Relaxed structures from a DFT study of SiHF adsorbed on Ni-terminated δ-Ni2Si(100) (axes b < a < c)

They can include metastable forms and reference structures, such as a clean host or a free molecule. Learned potentials proposed many of the starting structures, and made any amorphous part.

A slab (FHNi48Si25), relaxed in rev-vdW-DF2 with the first 32 atoms held:
75
Lattice="10.2355 0 0 -0.551 10.2207 0 0 0 22.5" pbc="T T F"
Ni 0.311 1.679 6
Ni 7.85 4.234 6
Ni 5.154 6.789 6
Ni 2.457 9.344 6
Ni 4.737 0.949 6.646
Ni 2.041 3.504 6.646
Ni 9.58 6.059 6.646
Ni 6.883 8.614 6.646
Si 9.008 0.055 6.872
Si 6.311 2.61 6.872
Si 3.615 5.165 6.872
Si 0.918 7.72 6.872
Si 2.542 1.332 7.232
Si -0.155 3.887 7.232
Si 7.384 6.443 7.232
Si 4.687 8.998 7.232
Ni 8.507 2.226 7.459
Ni 5.81 4.782 7.459
Ni 3.114 7.337 7.459
Ni 0.417 9.892 7.459
Ni 6.777 0.401 8.104
Ni 4.081 2.956 8.104
Ni 1.384 5.511 8.104
Ni 8.923 8.067 8.104
Ni 0.762 2.154 8.508
Ni 8.3 4.709 8.508
Ni 5.604 7.264 8.508
Ni 2.907 9.819 8.508
Ni 9.268 0.329 9.154
Ni 6.571 2.884 9.154
Ni 3.874 5.439 9.154
Ni 1.178 7.994 9.154
Si 4.991 1.223 9.341
Si 2.302 3.777 9.344
Si 9.843 6.329 9.338
Si 7.139 8.885 9.314
Si 8.733 2.471 9.786
Si 6.035 5.017 9.789
Si 3.339 7.575 9.786
Si 0.643 10.129 9.784
Ni 2.775 1.577 9.93
Ni 0.083 4.136 9.926
Ni 7.619 6.686 9.913
Ni 4.924 9.242 9.931
Ni 7.176 0.859 10.532
Ni 4.497 3.4 10.54
Ni 1.809 5.952 10.543
Ni 9.345 8.493 10.575
Ni 0.343 1.719 11.043
Ni 7.893 4.273 11.041
Ni 5.18 6.813 11.05
Ni 2.483 9.384 11.044
Ni 6.847 8.564 11.545
Ni 4.731 0.934 11.576
Ni 2.02 3.48 11.572
Ni 9.565 6.048 11.57
Si 8.975 0.047 12.007
Ni 5.787 4.744 12.228
Si 7.384 6.394 12.231
Ni 3.087 7.305 12.229
Si 4.626 8.996 12.243
Ni 0.398 9.862 12.242
Si 2.526 1.315 12.255
Ni 8.465 2.22 12.252
Si 6.233 2.529 12.307
Si -0.172 3.873 12.255
Si 3.551 5.091 12.274
Si 0.859 7.641 12.265
Ni 6.773 0.314 12.917
Ni 4.034 2.919 12.907
Ni 1.351 5.464 12.901
Ni 8.869 8.034 12.972
Si 7.089 8.871 14.041
H 8.685 8.552 14.482
F 6.345 7.998 15.18

A slab (FHNi48Si25), relaxed in rev-vdW-DF2 with the first 32 atoms held:
75
Lattice="10.2355 0 0 -0.551 10.2207 0 0 0 22.5" pbc="T T F"
Ni 0.311 1.679 6
Ni 7.85 4.234 6
Ni 5.154 6.789 6
Ni 2.457 9.344 6
Ni 4.737 0.949 6.646
Ni 2.041 3.504 6.646
Ni 9.58 6.059 6.646
Ni 6.883 8.614 6.646
Si 9.008 0.055 6.872
Si 6.311 2.61 6.872
Si 3.615 5.165 6.872
Si 0.918 7.72 6.872
Si 2.542 1.332 7.232
Si -0.155 3.887 7.232
Si 7.384 6.443 7.232
Si 4.687 8.998 7.232
Ni 8.507 2.226 7.459
Ni 5.81 4.782 7.459
Ni 3.114 7.337 7.459
Ni 0.417 9.892 7.459
Ni 6.777 0.401 8.104
Ni 4.081 2.956 8.104
Ni 1.384 5.511 8.104
Ni 8.923 8.067 8.104
Ni 0.762 2.154 8.508
Ni 8.3 4.709 8.508
Ni 5.604 7.264 8.508
Ni 2.907 9.819 8.508
Ni 9.268 0.329 9.154
Ni 6.571 2.884 9.154
Ni 3.874 5.439 9.154
Ni 1.178 7.994 9.154
Si 5.006 1.215 9.346
Si 2.285 3.768 9.256
Si 7.144 8.888 9.348
Si 9.831 6.337 9.355
Si 8.729 2.466 9.795
Si 6.046 5.017 9.786
Si 3.341 7.59 9.783
Si 0.642 10.127 9.794
Ni 2.781 1.572 9.895
Ni 0.069 4.134 9.927
Ni 7.621 6.691 9.936
Ni 4.927 9.248 9.935
Ni 7.201 0.841 10.545
Ni 1.772 5.987 10.529
Ni 9.34 8.512 10.543
Ni 4.529 3.356 10.575
Ni 5.194 6.834 11.034
Ni 2.504 9.379 11.05
Ni 0.341 1.711 11.066
Ni 7.873 4.282 11.054
Ni 2.023 3.48 11.453
Ni 4.712 0.945 11.587
Ni 9.584 6.019 11.597
Ni 6.868 8.596 11.579
Si 3.601 5.163 11.852
Si 2.521 1.319 12.206
Ni 8.468 2.206 12.229
Ni 0.401 9.847 12.228
Si 6.223 2.542 12.317
Si -0.155 3.858 12.268
Ni 5.787 4.763 12.275
Si 7.376 6.427 12.261
Ni 3.091 7.324 12.274
Si 0.851 7.623 12.306
Si 4.675 8.988 12.264
Si 8.4 10.211 12.278
Ni 6.748 0.363 12.903
Ni 1.426 5.407 12.928
Ni 8.887 8.028 12.905
Ni 3.981 2.982 12.976
Si 2.999 4.598 14.226
H 3.561 3.009 14.501
F 3.619 5.201 15.587

A slab (FHNi48Si25), relaxed in rev-vdW-DF2 with the first 32 atoms held:
75
Lattice="10.2355 0 0 -0.551 10.2207 0 0 0 22.5" pbc="T T F"
Ni 0.311 1.679 6
Ni 7.85 4.234 6
Ni 5.154 6.789 6
Ni 2.457 9.344 6
Ni 4.737 0.949 6.646
Ni 2.041 3.504 6.646
Ni 9.58 6.059 6.646
Ni 6.883 8.614 6.646
Si 9.008 0.055 6.872
Si 6.311 2.61 6.872
Si 3.615 5.165 6.872
Si 0.918 7.72 6.872
Si 2.542 1.332 7.232
Si -0.155 3.887 7.232
Si 7.384 6.443 7.232
Si 4.687 8.998 7.232
Ni 8.507 2.226 7.459
Ni 5.81 4.782 7.459
Ni 3.114 7.337 7.459
Ni 0.417 9.892 7.459
Ni 6.777 0.401 8.104
Ni 4.081 2.956 8.104
Ni 1.384 5.511 8.104
Ni 8.923 8.067 8.104
Ni 0.762 2.154 8.508
Ni 8.3 4.709 8.508
Ni 5.604 7.264 8.508
Ni 2.907 9.819 8.508
Ni 9.268 0.329 9.154
Ni 6.571 2.884 9.154
Ni 3.874 5.439 9.154
Ni 1.178 7.994 9.154
Si 4.988 1.208 9.256
Si 2.292 3.787 9.346
Si 9.839 6.334 9.348
Si 7.147 8.881 9.355
Si 8.747 2.467 9.783
Si 6.032 5.029 9.786
Si 3.341 7.571 9.795
Si 0.64 10.129 9.794
Ni 2.768 1.584 9.894
Ni 0.082 4.14 9.935
Ni 7.619 6.692 9.936
Ni 4.922 9.234 9.927
Ni 7.23 0.815 10.53
Ni 1.8 5.958 10.545
Ni 9.345 8.507 10.543
Ni 4.456 3.425 10.575
Ni 0.344 1.727 11.05
Ni 7.892 4.276 11.035
Ni 5.2 6.814 11.054
Ni 2.487 9.375 11.066
Ni 4.714 0.929 11.453
Ni 2.038 3.478 11.587
Ni 9.562 6.043 11.579
Ni 6.843 8.616 11.597
Si 6.309 2.595 11.858
Si 2.529 1.31 12.205
Ni 3.095 7.296 12.229
Ni 0.373 9.873 12.228
Ni 8.496 2.202 12.273
Si -0.164 3.874 12.264
Ni 5.792 4.757 12.275
Si 3.55 5.073 12.318
Si 7.368 6.433 12.261
Si 0.856 7.659 12.278
Si 4.658 8.995 12.267
Si 8.363 10.202 12.307
Ni 6.669 0.435 12.929
Ni 1.347 5.48 12.903
Ni 8.886 8.028 12.905
Ni 4.11 2.856 12.976
Si 5.771 1.955 14.229
H 4.153 2.429 14.498
F 6.332 2.6 15.597

A slab (FHNi48Si25), relaxed in rev-vdW-DF2 with the first 32 atoms held:
75
Lattice="10.2355 0 0 -0.551 10.2207 0 0 0 22.5" pbc="T T F"
Ni 0.311 1.679 6
Ni 7.85 4.234 6
Ni 5.154 6.789 6
Ni 2.457 9.344 6
Ni 4.737 0.949 6.646
Ni 2.041 3.504 6.646
Ni 9.58 6.059 6.646
Ni 6.883 8.614 6.646
Si 9.008 0.055 6.872
Si 6.311 2.61 6.872
Si 3.615 5.165 6.872
Si 0.918 7.72 6.872
Si 2.542 1.332 7.232
Si -0.155 3.887 7.232
Si 7.384 6.443 7.232
Si 4.687 8.998 7.232
Ni 8.507 2.226 7.459
Ni 5.81 4.782 7.459
Ni 3.114 7.337 7.459
Ni 0.417 9.892 7.459
Ni 6.777 0.401 8.104
Ni 4.081 2.956 8.104
Ni 1.384 5.511 8.104
Ni 8.923 8.067 8.104
Ni 0.762 2.154 8.508
Ni 8.3 4.709 8.508
Ni 5.604 7.264 8.508
Ni 2.907 9.819 8.508
Ni 9.268 0.329 9.154
Ni 6.571 2.884 9.154
Ni 3.874 5.439 9.154
Ni 1.178 7.994 9.154
Si 4.982 1.213 9.256
Si 9.84 6.333 9.348
Si 7.152 8.881 9.346
Si 2.293 3.781 9.355
Si 8.742 2.461 9.786
Si 6.037 5.034 9.783
Si 3.339 7.572 9.794
Si 0.639 10.131 9.795
Ni 2.765 1.579 9.927
Ni 0.082 4.136 9.936
Ni 7.623 6.692 9.935
Ni 4.927 9.237 9.894
Ni 4.469 3.43 10.53
Ni 1.801 5.957 10.543
Ni 9.346 8.506 10.545
Ni 7.225 0.801 10.576
Ni 7.89 4.278 11.035
Ni 5.2 6.824 11.05
Ni 0.334 1.726 11.054
Ni 2.486 9.376 11.066
Ni 4.719 0.925 11.452
Ni 2.045 3.464 11.597
Ni 9.564 6.04 11.579
Ni 6.857 8.611 11.587
Si 6.297 2.607 11.857
Ni 3.097 7.291 12.228
Si 4.666 8.984 12.205
Ni 0.378 9.871 12.229
Si 2.54 1.303 12.267
Ni 8.483 2.207 12.275
Si -0.163 3.871 12.261
Ni 5.787 4.769 12.274
Si 3.546 5.067 12.307
Si 7.371 6.432 12.264
Si 0.86 7.655 12.278
Si 8.368 10.206 12.318
Ni 4.12 2.85 12.929
Ni 1.347 5.473 12.905
Ni 8.893 8.028 12.903
Ni 6.675 0.425 12.977
Si 5.688 2.036 14.228
H 6.25 0.447 14.501
F 6.302 2.633 15.595
